Crystal record: Y8P4Te3Se (Imm2)

Y8P4Te3Se was derived from Y2PTe (P63/mmc; itself a constructed crystal) by replacing 25% of the Te by Se in an ordered pattern.

The geometry is from r2SCAN (VASP, 450 eV cutoff) under symmetry constraints. Values from PBEsol (VASP) and the machine-learned potential PET-MAD-S 1.6 follow a separate relaxation.

Computing times, on virtual CPUs of a shared Intel Xeon server
Method | k-points | One run
r2SCAN (VASP) | 7×7×7 | 3.4 min on 16 CPUs
PBEsol (VASP) | 7×7×7 | 2.7 min on 12 CPUs
PET-MAD-S 1.6 | n/a | under 1 s on 1 CPU
One run is the wall time to compute the 16-atom cell from scratch, at fixed geometry with those k-points, plus any analysis of its bands, orbitals and charges, which differs between methods.

The formation energy's elemental references include orthorhombic P. The density of states is a broadened average over interpolated bands, and can be 20% or more from the value at the Fermi level itself.

The crystal is orthorhombic, Imm2 (No. 44), with a = 4.089 Å, b = 28.091 Å, c = 7.080 Å. Its sites are P 4d (0, 0.3758, 0.000), 4d (0, 0.1222, 0.000); Y 4d (0, 0.1767, 0.669), 4d (0, 0.3239, 0.664), 4d (0, 0.0708, 0.342), 4d (0, 0.4308, 0.325); Se 2a (0, 0, 0.665); Te 2b (1/2, 0, 0.168), 4d (0, 0.2496, 0.333).

Formation energy (eV/atom): r2SCAN gives −1.882, PBEsol gives −1.692, PET-MAD-S 1.6 gives −1.865
Volume per atom (Å³): r2SCAN gives 25.41, PBEsol gives 24.45, PET-MAD-S 1.6 gives 25.72
Bulk modulus (GPa): PET-MAD-S 1.6 gives 64
Density of states within 0.4 eV of E_F (states/eV per atom): r2SCAN gives 0.37, PBEsol gives 0.38

It has no band gap in r2SCAN, and the states at the Fermi level are mainly Y d.

At 0 K, PET-MAD-S 1.6 finds no imaginary vibration in a supercell of 32 atoms. Its r2SCAN energy of mixing from Y2PTe and Y2PSe in the P63/mmc structure is +7 meV/atom.